Relaxed structures from a DFT study of Ga on Se's site in free-standing monolayer GaSe

They can include metastable forms and reference structures, such as a clean host or a free molecule. Learned potentials proposed many of the starting structures, and made any amorphous part.

A slab (Ga73Se71, charge +1), relaxed in r2SCAN+rVV10:
144
Lattice="22.5035 0 0 -11.2517 19.4886 0 0 0 21" pbc="T T F"
Se -9.308 18.324 8.003
Se 9.305 18.325 8.006
Se -5.611 11.889 8.149
Se 5.607 11.89 8.149
Se 9.367 11.879 8.132
Se 13.133 11.878 8.132
Se -7.472 15.111 8.12
Se 7.468 15.112 8.12
Se 11.25 15.121 8.12
Se 3.747 2.161 8.205
Se 7.492 2.171 8.19
Se 11.252 2.17 8.197
Se 15.013 2.171 8.194
Se 18.758 2.16 8.212
Se -1.856 5.418 8.231
Se 1.855 5.42 8.222
Se 5.614 5.407 8.2
Se 9.371 5.404 8.184
Se 13.13 5.403 8.185
Se 16.887 5.406 8.202
Se 7.492 8.644 8.166
Se 11.25 8.638 8.161
Se 15.009 8.643 8.168
Se -3.74 8.656 8.173
Se -0.002 8.673 8.195
Se 3.737 8.659 8.173
Se -1.873 11.916 8.172
Se 1.87 11.916 8.171
Se -3.743 15.16 8.158
Se -0.001 15.169 8.168
Se 3.74 15.16 8.159
Se -5.621 18.406 8.167
Se -1.877 18.416 8.176
Se 1.874 18.416 8.177
Se 5.618 18.406 8.169
Se 0.008 2.054 8.279
Ga 11.251 19.174 9.203
Ga 7.501 0 9.34
Ga 11.25 -0.001 9.347
Ga 14.999 -0.002 9.343
Ga -1.861 3.226 9.306
Ga 1.875 3.235 9.313
Ga 7.505 6.494 9.344
Ga 11.25 6.487 9.34
Ga 14.995 6.494 9.346
Ga 5.626 9.74 9.324
Ga 9.376 9.729 9.315
Ga 13.124 9.728 9.316
Ga 16.876 9.739 9.325
Ga -1.884 9.765 9.344
Ga 1.881 9.766 9.343
Ga -3.756 12.997 9.322
Ga -0.001 13.008 9.332
Ga 3.752 12.997 9.322
Ga 7.493 12.96 9.298
Ga 11.25 12.954 9.284
Ga 15.006 12.959 9.298
Ga -5.63 16.224 9.308
Ga -1.877 16.247 9.331
Ga 1.873 16.247 9.332
Ga 5.626 16.223 9.31
Ga 9.35 16.194 9.252
Ga 13.15 16.195 9.251
Ga -7.533 19.438 9.293
Ga 7.53 19.436 9.298
Ga 5.631 3.247 9.361
Ga 9.373 3.248 9.354
Ga 13.129 3.247 9.356
Ga 16.872 3.248 9.365
Ga -3.764 6.516 9.354
Ga 0.002 6.538 9.378
Ga 3.761 6.517 9.351
Ga 11.243 19.151 11.614
Ga 9.379 9.735 11.748
Ga 13.12 9.735 11.749
Ga 7.5 12.968 11.729
Ga 11.25 12.955 11.714
Ga 14.999 12.969 11.729
Ga -5.644 16.239 11.74
Ga 5.639 16.237 11.742
Ga 9.35 16.179 11.692
Ga 13.146 16.183 11.69
Ga -7.562 19.465 11.728
Ga 7.556 19.465 11.733
Ga 7.488 0.005 11.77
Ga 11.249 0.001 11.778
Ga 15.01 0.003 11.773
Ga 5.614 3.262 11.795
Ga 9.365 3.251 11.788
Ga 13.133 3.251 11.789
Ga 16.882 3.264 11.799
Ga -1.987 3.52 11.769
Ga 1.972 3.526 11.773
Ga 7.512 6.502 11.776
Ga 11.249 6.491 11.773
Ga 14.987 6.502 11.779
Ga 0 6.608 11.805
Ga 3.799 6.587 11.783
Ga 18.698 6.586 11.785
Ga -1.892 9.797 11.776
Ga 1.888 9.797 11.775
Ga 5.641 9.767 11.756
Ga 16.859 9.767 11.757
Ga -3.765 13.016 11.754
Ga -0.002 13.024 11.764
Ga 3.76 13.015 11.755
Ga -1.882 16.255 11.762
Ga 1.877 16.255 11.763
Ga 0.006 2.014 11.981
Se 11.25 15.131 12.841
Se 3.649 2.168 12.917
Se 11.249 2.167 12.942
Se 18.848 2.167 12.922
Se 5.618 5.428 12.947
Se 9.374 5.415 12.945
Se 13.125 5.415 12.946
Se 7.501 8.668 12.924
Se 11.25 8.659 12.92
Se 14.998 8.669 12.925
Se -5.634 11.921 12.915
Se 5.629 11.92 12.915
Se 9.377 11.9 12.897
Se 13.123 11.9 12.897
Se -1.886 11.954 12.928
Se 1.881 11.954 12.929
Se -7.503 15.124 12.89
Se 7.497 15.123 12.892
Se -3.767 15.18 12.914
Se -0.003 15.182 12.927
Se 3.761 15.18 12.916
Se -9.376 18.312 12.903
Se 9.366 18.307 12.907
Se -5.669 18.42 12.894
Se -1.889 18.415 12.934
Se 1.883 18.415 12.935
Se 5.663 18.419 12.897
Se 7.474 2.164 12.954
Se 15.024 2.163 12.956
Se 16.88 5.428 12.951
Se -1.896 5.552 12.99
Se 1.895 5.558 12.997
Se -3.769 8.722 12.952
Se -0.003 8.749 12.958
Se 3.765 8.723 12.95

A slab (Ga73Se71, charge +2, net moment 1 μB), relaxed in HSE06:
144
Lattice="22.6561 0 0 -11.328 19.6207 0 0 0 21" pbc="T T F"
Se 3.877 2.152 8.032
Se 1.904 5.553 8.047
Se -9.366 18.457 8.033
Se 9.359 18.465 8.047
Se 7.596 2.18 8.135
Se 5.682 5.462 8.147
Se 9.456 5.452 8.15
Se 7.561 8.725 8.145
Se 3.79 8.756 8.14
Se 5.661 11.992 8.147
Se 9.44 11.979 8.145
Se 13.222 11.975 8.15
Se -7.53 15.222 8.135
Se 7.528 15.23 8.14
Se 11.326 15.238 8.147
Se -5.646 18.52 8.145
Se 11.346 2.18 8.163
Se 15.106 2.179 8.173
Se 18.855 2.158 8.2
Se 13.223 5.449 8.17
Se -1.881 5.483 8.2
Se 16.991 5.45 8.186
Se -3.774 8.718 8.174
Se -0.002 8.731 8.177
Se 11.336 8.715 8.157
Se 15.108 8.715 8.17
Se -5.655 11.975 8.163
Se -1.887 11.988 8.166
Se 1.885 11.997 8.158
Se -3.767 15.252 8.152
Se 0.001 15.26 8.161
Se 3.768 15.259 8.158
Se -1.877 18.527 8.152
Se 1.89 18.531 8.166
Se 5.653 18.526 8.176
Se 0.088 2.129 8.558
Ga 20.689 3.316 9.221
Ga 2.218 3.456 9.19
Ga 11.332 19.243 9.19
Ga 7.575 0.002 9.3
Ga 11.329 0 9.321
Ga 5.732 3.274 9.277
Ga 9.467 3.28 9.313
Ga 13.21 3.277 9.33
Ga 16.937 3.29 9.347
Ga 11.331 6.545 9.319
Ga 0.045 6.576 9.324
Ga 3.817 6.596 9.282
Ga 7.582 6.556 9.303
Ga 15.084 6.551 9.335
Ga 18.835 6.577 9.348
Ga -1.895 9.828 9.333
Ga 1.905 9.833 9.316
Ga 5.687 9.825 9.307
Ga 9.449 9.805 9.31
Ga 13.213 9.805 9.319
Ga 16.983 9.812 9.33
Ga 11.33 13.046 9.304
Ga -3.776 13.079 9.32
Ga 0 13.086 9.321
Ga 3.778 13.079 9.315
Ga 7.551 13.053 9.308
Ga 15.108 13.051 9.313
Ga -5.654 16.329 9.301
Ga -1.885 16.349 9.315
Ga 1.883 16.348 9.321
Ga 5.652 16.325 9.316
Ga 9.412 16.287 9.282
Ga 13.246 16.289 9.278
Ga -7.533 19.61 9.258
Ga 3.757 19.618 9.332
Ga 7.543 19.564 9.323
Ga 0.037 2.159 11.15
Ga 3.755 0.012 11.718
Ga 5.696 3.279 11.743
Ga 2.166 3.509 11.67
Ga 13.224 16.317 11.743
Ga 11.258 19.259 11.67
Ga 7.554 0.007 11.756
Ga 11.318 0 11.778
Ga 9.447 3.281 11.77
Ga 13.195 3.278 11.789
Ga 16.909 3.298 11.807
Ga 20.457 3.45 11.774
Ga 11.324 6.547 11.778
Ga 0.034 6.57 11.779
Ga 3.819 6.598 11.75
Ga 7.578 6.555 11.76
Ga 15.074 6.557 11.794
Ga 18.815 6.597 11.808
Ga -1.896 9.832 11.788
Ga 1.903 9.831 11.773
Ga 5.686 9.824 11.765
Ga 9.446 9.806 11.769
Ga 13.208 9.81 11.778
Ga 16.975 9.823 11.789
Ga -3.782 13.088 11.778
Ga -0.003 13.089 11.778
Ga 3.777 13.079 11.773
Ga 7.551 13.054 11.765
Ga 11.328 13.051 11.76
Ga 15.097 13.069 11.77
Ga -5.669 16.344 11.756
Ga 1.879 16.348 11.778
Ga 5.652 16.327 11.773
Ga 9.411 16.284 11.75
Ga -1.894 16.353 11.772
Ga 3.753 19.616 11.788
Ga 7.542 19.577 11.778
Se 3.762 2.188 12.908
Se 7.548 2.184 12.919
Se 11.318 2.179 12.938
Se 5.668 5.454 12.893
Se 9.438 5.453 12.932
Se 13.206 5.452 12.947
Se 0.004 8.727 12.929
Se 3.792 8.743 12.927
Se 7.557 8.721 12.927
Se 11.326 8.721 12.935
Se 15.097 8.728 12.948
Se -5.669 11.999 12.938
Se -1.892 12.001 12.94
Se 1.887 11.996 12.934
Se 5.665 11.99 12.931
Se 9.441 11.985 12.927
Se 13.213 11.99 12.932
Se 7.54 15.235 12.927
Se -7.557 15.261 12.919
Se -3.789 15.273 12.927
Se -0.009 15.265 12.934
Se 3.77 15.258 12.934
Se 11.326 15.255 12.894
Se -9.454 18.538 12.907
Se -1.905 18.535 12.927
Se 1.877 18.528 12.94
Se 5.66 18.523 12.928
Se -5.7 18.551 12.88
Se 15.081 2.172 12.965
Se 18.855 2.156 12.964
Se -1.879 5.483 12.965
Se 1.92 5.506 12.964
Se 16.976 5.459 12.968
Se -3.781 8.743 12.965
Se 9.406 18.474 12.965

A slab (Ga73Se71, charge +1, net moment 2 μB), relaxed in HSE06:
144
Lattice="22.6561 0 0 -11.328 19.6207 0 0 0 21" pbc="T T F"
Se 3.836 2.153 8.055
Se 7.573 2.178 8.113
Se 11.328 2.178 8.113
Se 15.083 2.178 8.11
Se 18.821 2.151 8.053
Se -1.892 5.515 8.056
Se 1.894 5.517 8.055
Se 5.666 5.452 8.133
Se 9.443 5.451 8.11
Se 13.213 5.451 8.109
Se 16.99 5.451 8.128
Se -3.784 8.74 8.111
Se 0.001 8.723 8.143
Se 3.785 8.74 8.113
Se 7.555 8.723 8.111
Se 11.328 8.721 8.11
Se 15.102 8.723 8.109
Se -5.662 11.992 8.113
Se -1.887 11.994 8.118
Se 1.887 11.994 8.118
Se 5.662 11.992 8.114
Se 9.44 11.988 8.11
Se 13.217 11.988 8.11
Se -7.54 15.244 8.112
Se 7.54 15.243 8.112
Se -3.772 15.26 8.118
Se 0 15.261 8.119
Se 3.772 15.26 8.118
Se 11.328 15.259 8.131
Se -9.386 18.494 8.056
Se -5.661 18.53 8.141
Se -1.885 18.528 8.118
Se 1.885 18.528 8.117
Se 5.661 18.528 8.141
Se 9.386 18.493 8.055
Se 0.001 2.18 8.715
Ga 20.512 3.417 9.248
Ga 11.327 19.323 9.25
Ga 3.78 -0.002 9.278
Ga 7.569 0.002 9.278
Ga 11.328 0 9.273
Ga 15.087 0.002 9.276
Ga 5.702 3.264 9.268
Ga 9.455 3.277 9.271
Ga 13.202 3.277 9.27
Ga 16.955 3.264 9.264
Ga 2.147 3.421 9.25
Ga 0.001 6.545 9.279
Ga 7.568 6.55 9.27
Ga 11.328 6.544 9.267
Ga 15.089 6.549 9.267
Ga -3.79 6.576 9.266
Ga 3.789 6.577 9.269
Ga -1.898 9.824 9.278
Ga 1.899 9.825 9.279
Ga 5.677 9.82 9.271
Ga 9.444 9.809 9.267
Ga 13.213 9.809 9.266
Ga 16.98 9.819 9.27
Ga -3.776 13.081 9.273
Ga 0 13.084 9.275
Ga 3.776 13.08 9.274
Ga 7.551 13.065 9.271
Ga 11.328 13.062 9.269
Ga 15.106 13.065 9.27
Ga -9.416 16.322 9.267
Ga -5.657 16.335 9.277
Ga -1.885 16.349 9.275
Ga 1.885 16.349 9.275
Ga 5.657 16.334 9.278
Ga 9.415 16.321 9.268
Ga 7.547 19.618 9.277
Ga -0.001 2.18 11.413
Ga 3.768 0.005 11.743
Ga 7.567 0.003 11.732
Ga 11.328 0 11.731
Ga 15.089 0.003 11.731
Ga 18.887 0.003 11.741
Ga 5.708 3.268 11.734
Ga 9.455 3.277 11.727
Ga 13.201 3.277 11.726
Ga 16.948 3.267 11.729
Ga 2.18 3.44 11.721
Ga 20.475 3.439 11.719
Ga 0.001 6.532 11.744
Ga 11.328 6.545 11.724
Ga -3.795 6.58 11.731
Ga 3.797 6.581 11.734
Ga 7.571 6.551 11.725
Ga 15.086 6.551 11.722
Ga -1.898 9.822 11.733
Ga 1.898 9.822 11.733
Ga 5.679 9.821 11.727
Ga 9.445 9.808 11.725
Ga 13.213 9.808 11.724
Ga 16.979 9.82 11.726
Ga -3.776 13.081 11.731
Ga 0 13.084 11.732
Ga 3.776 13.08 11.732
Ga 7.551 13.064 11.727
Ga 11.328 13.059 11.724
Ga 15.106 13.064 11.726
Ga -9.416 16.314 11.732
Ga -5.659 16.336 11.732
Ga -1.886 16.349 11.731
Ga 1.885 16.349 11.732
Ga 5.658 16.336 11.732
Ga 9.415 16.313 11.733
Ga 11.327 19.282 11.72
Se 3.834 2.172 12.946
Se 7.578 2.181 12.893
Se 11.328 2.18 12.887
Se 15.079 2.181 12.89
Se 18.821 2.171 12.942
Se -1.909 5.504 12.944
Se 1.911 5.506 12.947
Se 5.672 5.455 12.868
Se 9.445 5.454 12.884
Se 13.212 5.453 12.882
Se 16.985 5.454 12.863
Se -3.79 8.742 12.891
Se 0 8.719 12.87
Se 3.79 8.744 12.893
Se 7.558 8.723 12.884
Se 11.329 8.72 12.881
Se 15.1 8.722 12.882
Se -5.664 11.99 12.886
Se -1.888 11.994 12.889
Se 1.887 11.994 12.889
Se 5.664 11.991 12.888
Se 9.441 11.985 12.884
Se 13.216 11.985 12.883
Se -7.54 15.238 12.892
Se 7.539 15.238 12.892
Se -3.773 15.26 12.888
Se 0 15.261 12.887
Se 3.772 15.26 12.889
Se 11.328 15.252 12.867
Se -9.405 18.485 12.945
Se -5.666 18.532 12.868
Se -1.886 18.528 12.889
Se 1.886 18.529 12.888
Se 5.665 18.532 12.868
Se 9.402 18.484 12.945

A slab (Ga73Se71, charge +1, net moment 2 μB), relaxed in HSE06:
144
Lattice="22.6561 0 0 -11.328 19.6207 0 0 0 21" pbc="T T F"
Se 3.812 2.163 8.085
Se 7.564 2.179 8.11
Se 11.328 2.178 8.109
Se 15.092 2.179 8.11
Se 18.843 2.163 8.085
Se -1.892 5.49 8.086
Se 1.891 5.491 8.085
Se 5.666 5.452 8.122
Se 9.442 5.451 8.106
Se 13.213 5.451 8.106
Se 16.989 5.452 8.121
Se -3.781 8.731 8.11
Se 0 8.725 8.129
Se 3.78 8.731 8.11
Se 7.553 8.722 8.106
Se 11.328 8.721 8.105
Se 15.102 8.722 8.106
Se -5.663 11.992 8.109
Se -1.888 11.993 8.115
Se 1.887 11.993 8.115
Se 5.662 11.992 8.109
Se 9.439 11.988 8.106
Se 13.216 11.988 8.106
Se -7.545 15.251 8.11
Se -3.774 15.26 8.115
Se 0 15.261 8.115
Se 3.773 15.26 8.115
Se 7.545 15.251 8.11
Se 11.328 15.258 8.122
Se -9.408 18.508 8.085
Se -5.661 18.529 8.129
Se -1.887 18.529 8.115
Se 1.886 18.529 8.115
Se 5.66 18.529 8.129
Se 9.407 18.508 8.085
Se 0 2.18 8.313
Ga 1.999 3.335 9.217
Ga 20.657 3.334 9.218
Ga 11.327 19.493 9.218
Ga 7.565 0.002 9.272
Ga 11.328 0.001 9.269
Ga 15.091 0.002 9.272
Ga 5.691 3.271 9.265
Ga 9.45 3.276 9.265
Ga 13.205 3.276 9.265
Ga 16.964 3.271 9.265
Ga 7.565 6.548 9.264
Ga 11.328 6.544 9.262
Ga 15.09 6.548 9.264
Ga -3.791 6.564 9.265
Ga 0 6.551 9.269
Ga 3.79 6.564 9.265
Ga -1.897 9.821 9.272
Ga 1.896 9.821 9.272
Ga 5.673 9.817 9.264
Ga 9.443 9.809 9.262
Ga 13.212 9.809 9.262
Ga 16.982 9.817 9.264
Ga -3.777 13.08 9.269
Ga 0 13.083 9.271
Ga 3.776 13.08 9.269
Ga 7.551 13.069 9.264
Ga 11.328 13.065 9.264
Ga 15.104 13.069 9.265
Ga -9.428 16.326 9.265
Ga -5.66 16.338 9.272
Ga -1.886 16.349 9.271
Ga 1.885 16.349 9.271
Ga 5.659 16.338 9.272
Ga 9.427 16.326 9.266
Ga -7.544 19.616 9.269
Ga 7.543 19.616 9.269
Ga 7.565 0.002 11.727
Ga 11.328 0 11.727
Ga 15.09 0.002 11.728
Ga 5.72 3.277 11.727
Ga 9.456 3.277 11.721
Ga 13.2 3.277 11.721
Ga 16.935 3.277 11.727
Ga 2.177 3.437 11.681
Ga 20.479 3.436 11.682
Ga 0 6.546 11.728
Ga 11.328 6.545 11.719
Ga 3.809 6.586 11.727
Ga 7.571 6.552 11.721
Ga 15.084 6.551 11.72
Ga 18.846 6.586 11.727
Ga -1.897 9.822 11.727
Ga 1.896 9.822 11.727
Ga 5.678 9.821 11.721
Ga 9.444 9.808 11.719
Ga 13.211 9.808 11.719
Ga 16.978 9.821 11.721
Ga -3.777 13.081 11.726
Ga 0 13.084 11.727
Ga 3.776 13.081 11.726
Ga 7.55 13.063 11.721
Ga 11.328 13.059 11.721
Ga 15.106 13.063 11.721
Ga -5.659 16.338 11.727
Ga -1.886 16.349 11.727
Ga 1.885 16.349 11.727
Ga 5.658 16.338 11.728
Ga 9.417 16.299 11.727
Ga 13.238 16.299 11.727
Ga 11.327 19.287 11.682
Ga -7.548 19.618 11.728
Ga 7.547 19.618 11.728
Ga 0 2.18 11.898
Se 3.831 2.177 12.915
Se 7.579 2.18 12.889
Se 11.328 2.181 12.882
Se 15.076 2.18 12.889
Se 18.824 2.177 12.915
Se -1.913 5.5 12.915
Se 1.913 5.501 12.915
Se 5.675 5.457 12.872
Se 9.445 5.453 12.879
Se 13.21 5.453 12.879
Se 16.98 5.457 12.872
Se -3.79 8.745 12.889
Se 0 8.721 12.872
Se 3.789 8.745 12.889
Se 7.557 8.724 12.879
Se 11.328 8.72 12.877
Se 15.099 8.724 12.879
Se -5.665 11.99 12.882
Se -1.888 11.994 12.884
Se 1.887 11.994 12.884
Se 5.664 11.991 12.882
Se 9.439 11.984 12.879
Se 13.216 11.984 12.879
Se -7.538 15.237 12.889
Se 7.537 15.237 12.889
Se 11.328 15.247 12.872
Se -3.773 15.26 12.884
Se 0 15.261 12.884
Se 3.772 15.26 12.884
Se -9.41 18.484 12.915
Se -5.665 18.531 12.872
Se -1.886 18.529 12.884
Se 1.885 18.529 12.884
Se 5.664 18.531 12.872
Se 9.408 18.484 12.915

A slab (Ga73Se71, charge +1), relaxed in HSE06:
144
Lattice="22.6561 0 0 -11.328 19.6207 0 0 0 21" pbc="T T F"
Se 18.772 2.163 7.987
Se -1.908 5.569 8.007
Se 9.372 18.446 7.988
Se -9.347 18.455 8.008
Se 15.048 2.182 8.117
Se 13.193 5.451 8.137
Se 16.977 5.465 8.139
Se 11.312 8.711 8.147
Se 15.092 8.726 8.128
Se -3.792 8.769 8.125
Se -5.658 11.994 8.128
Se 9.429 11.97 8.137
Se 13.214 11.977 8.128
Se -7.518 15.223 8.126
Se 7.527 15.212 8.117
Se 11.333 15.241 8.14
Se 3.768 15.251 8.141
Se 1.876 18.528 8.141
Se 5.655 18.525 8.131
Se 7.52 2.18 8.191
Se 11.294 2.18 8.159
Se 5.64 5.436 8.218
Se 9.417 5.444 8.174
Se 0.003 8.719 8.194
Se 3.76 8.693 8.191
Se 7.536 8.703 8.174
Se -1.881 11.999 8.151
Se 1.887 11.982 8.164
Se 5.648 11.962 8.159
Se -3.765 15.262 8.151
Se 0.001 15.261 8.153
Se -5.663 18.534 8.195
Se -1.896 18.534 8.165
Se 3.743 2.161 8.28
Se 1.855 5.431 8.279
Se -0.174 2.081 8.76
Ga 18.895 0.009 9.224
Ga 11.328 -0.001 9.312
Ga 15.091 0.005 9.281
Ga 1.857 3.253 9.325
Ga 9.428 3.271 9.332
Ga 13.186 3.277 9.299
Ga 16.938 3.256 9.253
Ga 20.33 3.526 9.272
Ga 7.553 6.541 9.344
Ga 11.319 6.541 9.31
Ga -3.794 6.599 9.261
Ga -0.083 6.552 9.346
Ga 15.078 6.552 9.284
Ga -1.906 9.831 9.31
Ga 1.889 9.822 9.34
Ga 5.659 9.8 9.331
Ga 9.436 9.803 9.31
Ga 13.205 9.804 9.292
Ga 16.968 9.828 9.289
Ga -3.778 13.079 9.301
Ga 0.002 13.086 9.313
Ga 3.775 13.081 9.312
Ga 7.543 13.051 9.299
Ga 11.325 13.052 9.285
Ga 15.107 13.052 9.289
Ga -9.398 16.306 9.262
Ga -5.655 16.325 9.31
Ga -1.882 16.349 9.314
Ga 5.661 16.337 9.281
Ga 9.401 16.312 9.254
Ga 1.889 16.351 9.302
Ga 11.331 19.116 9.273
Ga -7.582 19.543 9.347
Ga -3.766 19.616 9.34
Ga 5.681 3.275 9.384
Ga 3.789 6.552 9.384
Ga -0.071 2.14 11.388
Ga 15.12 0.015 11.735
Ga 18.946 0.038 11.692
Ga 17.002 3.265 11.719
Ga 20.591 3.552 11.707
Ga -3.8 6.607 11.732
Ga 15.086 6.552 11.738
Ga 13.21 9.807 11.75
Ga 16.968 9.831 11.744
Ga 11.329 13.06 11.739
Ga 15.11 13.05 11.744
Ga -9.394 16.297 11.733
Ga 5.685 16.358 11.736
Ga 9.441 16.364 11.72
Ga 11.485 19.327 11.708
Ga 11.348 0 11.769
Ga 5.738 3.287 11.841
Ga 9.459 3.273 11.79
Ga 13.22 3.278 11.755
Ga 11.333 6.544 11.767
Ga -0.057 6.567 11.808
Ga 3.827 6.595 11.841
Ga 7.574 6.553 11.803
Ga -1.908 9.836 11.767
Ga 1.894 9.839 11.793
Ga 5.676 9.826 11.789
Ga 9.445 9.813 11.767
Ga -3.777 13.08 11.76
Ga 0.006 13.094 11.77
Ga 3.786 13.098 11.769
Ga 7.561 13.08 11.756
Ga -5.651 16.321 11.767
Ga -1.873 16.349 11.77
Ga 1.903 16.36 11.759
Ga -7.556 19.557 11.809
Ga -3.748 19.612 11.793
Ga 2.175 3.434 11.865
Se 5.722 18.565 12.844
Se 11.346 2.18 12.927
Se 15.117 2.19 12.893
Se 18.905 2.202 12.89
Se 9.454 5.451 12.943
Se 13.221 5.453 12.914
Se 16.993 5.456 12.855
Se -0.006 8.749 12.929
Se 7.56 8.732 12.943
Se 11.329 8.721 12.918
Se 15.098 8.722 12.903
Se -3.806 8.762 12.91
Se -5.664 11.99 12.914
Se -1.885 12.005 12.922
Se 1.896 12.015 12.935
Se 5.672 12.007 12.927
Se 9.445 11.994 12.914
Se 13.214 11.985 12.904
Se -7.53 15.214 12.91
Se -3.761 15.255 12.922
Se 0.018 15.271 12.922
Se 3.799 15.284 12.91
Se 7.567 15.268 12.893
Se 11.333 15.259 12.857
Se -5.641 18.51 12.93
Se -1.862 18.526 12.935
Se 1.919 18.539 12.91
Se 9.472 18.543 12.891
Se 3.823 2.14 13.013
Se 7.587 2.166 12.976
Se 1.876 5.508 13.012
Se 5.682 5.461 12.99
Se -1.955 5.574 13.011
Se 3.781 8.757 12.976
Se -9.365 18.412 13.012

A slab (Ga73Se71, charge +1), relaxed in HSE06:
144
Lattice="22.6561 0 0 -11.328 19.6207 0 0 0 21" pbc="T T F"
Se 18.775 2.15 7.997
Se -1.914 5.556 7.997
Se 3.821 2.145 8.129
Se 7.562 2.174 8.15
Se 11.313 2.176 8.135
Se 15.055 2.176 8.114
Se 1.889 5.492 8.116
Se 9.433 5.451 8.143
Se 13.199 5.455 8.124
Se 16.975 5.46 8.132
Se 7.55 8.721 8.149
Se 11.32 8.725 8.139
Se 15.091 8.733 8.124
Se -3.797 8.765 8.114
Se -5.667 12.006 8.135
Se -1.884 11.998 8.139
Se 1.892 11.99 8.147
Se 9.438 11.992 8.149
Se 13.212 11.996 8.143
Se -7.541 15.255 8.15
Se -3.77 15.261 8.15
Se 0.004 15.258 8.147
Se 3.778 15.257 8.147
Se -9.388 18.51 8.131
Se -1.885 18.525 8.15
Se 1.884 18.523 8.139
Se 9.405 18.51 8.117
Se 5.661 5.445 8.171
Se 0.002 8.723 8.158
Se 3.784 8.726 8.151
Se 5.666 11.99 8.154
Se 7.551 15.252 8.151
Se 11.331 15.266 8.171
Se -5.658 18.527 8.184
Se 5.663 18.527 8.159
Se -0.065 2.22 8.719
Ga 7.575 -0.001 9.316
Ga 11.331 0 9.299
Ga 15.086 0.005 9.29
Ga 18.865 0.034 9.283
Ga 5.701 3.265 9.314
Ga 9.449 3.276 9.301
Ga 13.189 3.28 9.285
Ga 16.937 3.259 9.252
Ga 2.078 3.375 9.281
Ga 20.358 3.507 9.253
Ga -0.037 6.537 9.282
Ga 7.563 6.548 9.307
Ga 11.323 6.547 9.292
Ga -3.794 6.594 9.252
Ga 3.785 6.565 9.313
Ga 15.078 6.555 9.276
Ga -1.901 9.823 9.29
Ga 1.896 9.819 9.306
Ga 5.672 9.815 9.31
Ga 9.44 9.811 9.303
Ga 13.208 9.812 9.292
Ga 16.97 9.829 9.285
Ga -3.774 13.078 9.299
Ga 0.004 13.081 9.302
Ga 3.777 13.08 9.307
Ga 7.553 13.071 9.31
Ga 11.327 13.067 9.307
Ga 15.104 13.071 9.301
Ga -9.417 16.321 9.314
Ga -5.651 16.331 9.316
Ga -1.879 16.346 9.306
Ga 1.89 16.347 9.302
Ga 5.661 16.34 9.306
Ga 9.424 16.331 9.313
Ga 11.332 19.408 9.282
Ga -7.532 19.609 9.34
Ga -0.047 2.208 11.403
Ga 15.099 0.009 11.745
Ga 18.895 0.038 11.749
Ga 13.201 3.279 11.741
Ga 16.953 3.263 11.72
Ga 20.486 3.432 11.696
Ga -0.025 6.508 11.748
Ga 11.329 6.546 11.75
Ga -3.79 6.577 11.72
Ga 15.083 6.552 11.73
Ga -1.898 9.811 11.745
Ga 13.212 9.807 11.75
Ga 16.977 9.819 11.741
Ga 11.342 -0.001 11.757
Ga 5.736 3.267 11.777
Ga 9.465 3.276 11.757
Ga 2.211 3.353 11.768
Ga 7.569 6.549 11.763
Ga 3.787 6.554 11.776
Ga 1.894 9.811 11.759
Ga 5.672 9.812 11.767
Ga 9.442 9.809 11.76
Ga -3.768 13.069 11.757
Ga 0.006 13.076 11.758
Ga 3.778 13.08 11.764
Ga 7.555 13.073 11.767
Ga 11.329 13.061 11.763
Ga 15.112 13.056 11.757
Ga -9.401 16.29 11.778
Ga -5.642 16.323 11.771
Ga -1.873 16.342 11.762
Ga 1.895 16.348 11.758
Ga 5.666 16.345 11.759
Ga 9.433 16.334 11.776
Ga 11.417 19.299 11.769
Ga -7.52 19.602 11.801
Ga -3.741 19.616 11.771
Se 7.598 2.174 12.933
Se 11.337 2.179 12.912
Se 15.081 2.188 12.896
Se 18.813 2.192 12.946
Se 5.673 5.449 12.914
Se -1.931 5.502 12.945
Se 9.448 5.452 12.914
Se 13.214 5.454 12.9
Se 16.986 5.454 12.85
Se -3.794 8.737 12.896
Se -0.003 8.697 12.881
Se 3.779 8.724 12.927
Se 7.556 8.721 12.922
Se 11.329 8.72 12.91
Se 15.1 8.72 12.9
Se -5.659 11.983 12.912
Se -1.88 11.98 12.91
Se 1.89 11.985 12.917
Se 5.665 11.99 12.921
Se 9.441 11.986 12.922
Se 13.219 11.983 12.914
Se -7.523 15.224 12.933
Se -3.756 15.245 12.921
Se 0.012 15.254 12.915
Se 3.782 15.262 12.918
Se 7.55 15.256 12.927
Se 11.334 15.253 12.915
Se -5.631 18.511 12.922
Se -1.865 18.521 12.921
Se 1.901 18.529 12.91
Se 5.683 18.545 12.881
Se 3.877 2.15 13.003
Se 1.881 5.448 12.951
Se -9.363 18.459 13.002
Se 9.438 18.537 12.951
